Relaxed surfaces of CuGe2As3 (Cc)

Miller indices refer to the conventional cell with roughly a = 6.9 Å, b = 12.1 Å, c = 7.0 Å, beta = 109.4°. A slab's termination, or an adsorbate's site, needn't be the most stable one. Unless it was free, the lattice is the bulk crystal's, which may come from another functional.

A (001) slab (12 As, 4 Cu and 8 Ge atoms), relaxed in r2SCAN with the first 12 atoms held:
24
Lattice="6.8414 0 0 3.4207 5.9454 0 0 0 24.7619" pbc="T T F"
Cu 4.592 0.993 10.31
Ge 7.995 2.989 10.368
Ge 4.71 4.969 10.377
As 6.803 0.973 11.139
As 3.523 2.925 11.118
As 6.975 5.023 11.213
Cu 6.885 4.952 13.549
Ge 7.003 0.977 13.617
Ge 3.446 2.956 13.608
As 5.816 3.02 14.358
As 9.096 4.973 14.378
As 2.426 0.923 14.452
Ge 2.173 0.883 6.726
Ge 5.554 2.804 7.375
Cu 9.008 4.876 7.687
As 4.338 0.852 7.932
As 7.929 2.834 7.901
As 4.469 4.926 7.926
Cu 2.416 0.867 16.818
Ge 5.765 2.857 16.839
Ge 9.282 4.901 16.851
As 8.129 2.826 17.509
As 4.635 0.877 17.727
As 4.729 4.885 17.715

A (11-1) slab (18 As, 6 Cu and 12 Ge atoms), relaxed in r2SCAN with the first 12 atoms held:
36
Lattice="6.8592 0 0 -2.287 7.6013 0 0 0 28.157" pbc="T T F"
As 3.184 5.074 12.125
As 4.199 1.401 12.191
Cu 2.021 0.602 12.616
Ge 0.833 4.518 12.675
As 0.936 2.316 13.825
As -0.25 6.27 13.934
Ge 5.453 1.673 14.251
Ge 4.338 5.483 14.265
As 4.327 3.403 15.636
As 3.101 7.179 15.596
Ge 1.964 2.777 16.032
Cu 0.893 6.471 15.988
As -0.13 1.438 7.049
As -1.607 6.66 6.974
Cu 3.557 5.372 7.915
Ge 4.488 1.366 7.988
As 3.181 3.215 8.717
As 1.911 6.751 8.859
Ge -0.509 6.318 9.145
Ge 0.876 2.347 9.153
As -0.384 4.12 10.433
As 0.856 0.38 10.666
Cu 4.28 3.344 10.854
Ge 3.076 7.279 11
As 2.117 0.591 17.191
As 0.795 4.508 17.247
Cu 5.468 3.751 17.695
Ge 4.334 7.595 17.683
As 5.506 1.753 18.928
As 4.349 5.462 18.921
Ge 3.19 1.077 19.411
Ge 1.974 4.785 19.366
Cu 0.334 1.685 20.507
As 0.837 6.575 20.711
Ge -1.617 6.889 20.807
As 2.317 2.84 20.888

A (010) slab (12 As, 4 Cu and 8 Ge atoms), relaxed in r2SCAN:
24
Lattice="6.8414 0 0 2.2555 6.4792 0 0 0 24.1851" pbc="T T F"
As 3.488 2.386 7.008
As 8.031 5.671 7.001
Cu 3.746 0.152 7.626
Ge 1.401 3.379 7.619
Ge 4.469 3.126 9.086
As 4.535 5.609 9.093
Ge 8.986 6.312 9.135
As 6.798 2.319 9.196
Cu 7.936 3.215 11.046
As 3.282 2.339 11.106
Ge 5.724 6.336 11.135
As 8.007 5.539 11.233
As 6.879 2.299 12.952
Ge 4.596 3.097 13.051
As 4.41 5.579 13.079
Cu 9.064 6.454 13.139
As 7.926 5.558 14.989
As 3.408 2.37 15.092
Ge 7.858 3.072 15.05
Ge 5.597 6.365 15.099
Ge 0.274 0.139 16.566
Cu 4.874 3.392 16.56
As 6.903 2.432 17.184
As 4.616 5.626 17.177

A (13-1) slab (24 As, 8 Cu and 16 Ge atoms), relaxed in r2SCAN with the first 24 atoms held:
48
Lattice="7.9379 0 0 -2.0093 10.2718 0 0 0 24.7573" pbc="T T F"
Ge 2.024 0.507 10.329
Ge 5.993 0.527 10.302
Cu 3.963 3.979 10.346
Cu 1.97 7.406 10.342
Ge 0.117 4.035 10.365
Ge 6.062 7.443 10.388
As 4.005 1.768 11.146
As 5.917 5.072 11.096
As 2.108 5.18 11.112
As 3.924 8.475 11.126
As 0.036 1.713 11.223
As 0.115 8.525 11.223
Ge 2.007 5.08 13.534
Cu -0.006 1.688 13.574
Ge 4.086 1.725 13.621
Ge 5.976 5.061 13.561
Cu -0.023 8.533 13.578
Ge 4.07 8.589 13.597
As 1.932 9.626 14.328
As -1.878 9.734 14.344
As 1.948 2.757 14.358
As 0.019 6.322 14.378
As 6.077 2.807 14.455
As 3.988 6.267 14.455
Ge 1.885 2.834 6.745
Ge -0.062 6.183 6.774
Ge 1.944 9.724 6.821
Ge 3.787 6.201 7.526
Cu 5.884 2.872 7.729
Cu 5.902 9.664 7.676
As 1.969 0.579 7.876
As 5.911 0.561 7.878
As 3.82 3.87 7.948
As -0.025 3.972 7.941
As 5.921 7.357 7.927
As 1.773 7.495 7.986
Cu 6.079 2.747 16.822
Ge 2.026 2.826 16.828
Cu 4.002 6.241 16.798
Ge 2.081 9.64 16.821
Ge 5.962 9.628 16.802
Ge 0.075 6.218 16.86
As 4.148 3.971 17.188
As 2.086 7.347 17.718
As 5.955 7.325 17.664
As 2.054 0.511 17.753
As 6.031 0.538 17.781
As 0.049 3.916 17.75

A (100) slab (24 As, 8 Cu and 16 Ge atoms), relaxed in r2SCAN with the first 24 atoms held:
48
Lattice="6.8606 0 0 0 11.8908 0 0 0 24.8348" pbc="T T F"
As 5.798 4.973 10.301
As 2.368 6.918 10.301
As 2.302 2.925 10.426
As 5.732 8.965 10.426
As 5.811 0.923 10.487
As 2.381 10.968 10.487
Cu 1.187 0.993 11.17
Ge 4.678 2.956 11.172
Ge 1.248 8.935 11.172
Cu 4.617 10.897 11.17
Ge 1.212 4.969 11.304
Ge 4.642 6.922 11.304
As 1.243 0.973 13.531
As 4.673 10.918 13.531
As 4.608 3.02 13.657
As 1.257 5.023 13.717
As 4.687 6.868 13.717
As 1.178 8.871 13.657
Ge 0.124 2.989 14.403
Cu 3.493 4.952 14.401
Cu 0.062 6.939 14.401
Ge 3.554 8.901 14.403
Ge 3.518 0.977 14.534
Ge 0.088 10.914 14.534
As 3.491 0.959 7.019
As 0.008 2.969 7.018
As 3.438 8.922 7.018
As 0.061 10.931 7.019
As 3.479 5.02 7.532
As 0.048 6.871 7.532
Ge 2.281 2.935 7.929
Cu 5.759 4.877 7.949
Cu 2.328 7.014 7.949
Ge 5.711 8.956 7.929
Ge 5.78 1.021 8.041
Ge 2.35 10.87 8.041
As 3.579 4.966 16.782
As 0.149 6.925 16.782
As 0.096 3.018 16.857
As 3.526 8.873 16.857
As 3.489 1.013 16.963
As 0.058 10.878 16.963
Cu 5.812 1.02 17.137
Cu 2.381 10.871 17.137
Ge 2.404 3.058 17.882
Ge 5.833 5.007 17.886
Ge 2.403 6.884 17.886
Ge 5.835 8.832 17.882

A (101) slab (36 As, 12 Cu and 24 Ge atoms), relaxed in r2SCAN with the first 24 atoms held:
72
Lattice="11.1685 0 0 0 11.8908 0 0 0 24.2221" pbc="T T F"
As 7.074 0.973 11.039
As 1.489 4.973 11.039
Ge 0.072 2.956 11.102
Ge 5.656 2.989 11.102
Cu 5.607 6.939 11.065
As 6.948 8.871 11.103
As 1.364 8.965 11.103
Cu 0.023 10.897 11.065
As 1.393 0.923 11.199
As 6.977 5.023 11.199
Ge 11.135 6.922 11.189
Ge 5.551 10.914 11.189
Cu 2.821 0.993 13.05
Cu 8.405 4.952 13.05
As 4.287 6.918 13.023
As 9.872 10.918 13.023
As 4.162 2.925 13.088
As 9.746 3.02 13.088
Ge 2.87 8.935 13.087
Ge 8.454 8.901 13.087
Ge 8.349 0.977 13.173
Ge 2.765 4.969 13.173
As 9.775 6.868 13.183
As 4.191 10.968 13.183
As 7.176 0.862 6.609
As 1.592 5.083 6.609
As 7.075 8.794 7.085
As 1.491 9.042 7.085
As 1.571 1.041 7.175
As 7.155 4.904 7.175
Cu 0.527 6.931 7.565
Cu 6.112 10.905 7.565
Ge 6.21 2.645 7.69
Ge 0.626 3.3 7.69
Ge 5.893 6.879 7.934
Ge 0.309 10.957 7.934
Cu 8.081 1.136 8.842
Cu 2.496 4.81 8.842
As 9.808 2.935 9.123
As 4.224 3.011 9.123
As 9.906 6.971 9.077
Ge 2.807 8.889 9.099
Ge 8.391 8.947 9.099
As 4.321 10.865 9.077
As 3.951 6.724 9.233
As 9.536 11.112 9.233
Ge 2.864 0.958 9.26
Ge 8.448 4.988 9.26
As 1.45 1.057 14.957
As 7.034 4.888 14.957
Ge 5.6 2.888 15.121
Ge 0.016 3.058 15.121
As 1.445 8.907 15.08
As 7.03 8.93 15.08
As 6.912 0.791 15.187
As 1.327 5.155 15.187
Ge 5.614 6.887 15.151
Ge 0.03 10.949 15.151
Cu 10.94 7.04 15.257
Cu 5.356 10.796 15.257
Ge 9.123 8.581 16.335
Ge 3.538 9.255 16.335
Cu 8.824 0.813 16.544
Cu 3.24 5.132 16.544
Ge 3.146 1.102 16.665
Ge 8.73 4.843 16.665
As 9.899 2.815 17.164
As 4.315 3.13 17.164
As 4.377 7.117 17.179
As 9.962 10.719 17.179
As 9.93 6.701 17.526
As 4.345 11.135 17.526

A (13-3) slab (36 As, 12 Cu and 24 Ge atoms), relaxed in r2SCAN with the first 24 atoms held:
72
Lattice="11.86 0 0 -3.9475 11.2183 0 0 0 24.1697" pbc="T T F"
As 6.32 2.146 11.032
Ge 0.516 0.712 11.052
Cu 4.461 0.696 11.112
Ge 8.307 0.775 11.085
As 2.558 2.094 11.086
Cu 0.513 6.309 11.114
Ge 4.489 6.345 11.068
Ge 8.324 6.404 11.099
As -1.411 7.678 11.067
As 2.407 7.703 11.11
As 6.391 7.852 11.1
As 10.358 2.16 11.157
Ge 6.456 3.512 13.033
As 0.4 4.946 13.012
Ge -1.431 9.145 13.049
As 4.53 10.477 13.048
Cu 10.401 3.496 13.093
Ge 2.387 3.575 13.066
As 8.498 4.894 13.066
As 4.438 4.96 13.138
Cu 6.453 9.108 13.095
Ge 2.404 9.204 13.08
As -3.513 10.502 13.091
As 0.471 10.651 13.08
As 6.545 7.782 6.644
As 6.168 2.23 6.737
As 10.179 2.365 6.961
As 2.577 7.918 7.001
As -1.397 7.96 6.951
As 2.327 2.206 7.064
Ge 4.319 0.994 7.594
Cu 0.274 1.197 7.634
Cu 0.573 6.816 7.566
Ge 8.475 6.802 7.605
Ge 8.117 1.399 7.777
Ge 4.647 6.939 7.794
Cu 6.534 3.302 8.94
Cu 6.371 8.817 8.902
Ge 10.499 3.535 9.042
As -3.676 10.512 9.014
Ge 2.389 3.579 9.069
As 4.616 4.835 9.116
As 8.362 4.888 9.14
As 0.511 5.084 9.103
Ge 2.487 9.135 9.065
Ge -1.639 9.152 9.051
As 4.505 10.56 9.09
As 0.443 10.496 9.267
As 6.228 7.522 14.905
Ge 8.476 0.833 14.99
As 2.647 2.022 15.045
As 6.3 2.077 15.032
Ge 0.463 6.286 15.037
Ge 0.443 0.789 15.103
As 10.4 2.293 15.073
Ge 8.371 6.346 15.073
As 2.509 7.705 15.05
As -1.493 7.812 15.12
Cu 4.518 0.375 15.289
Cu 4.35 6.045 15.296
Ge 6.408 9.44 16.248
Ge 2.568 4.023 16.487
Ge 2.161 9.677 16.5
Cu -1.416 4.031 16.619
Ge 6.456 3.983 16.573
Cu -1.432 9.623 16.596
As 4.398 10.649 17.004
As -3.518 10.604 17.081
As 0.569 5.172 17.193
As 8.454 5.158 17.192
As 4.498 4.968 17.499
As 0.399 10.726 17.543
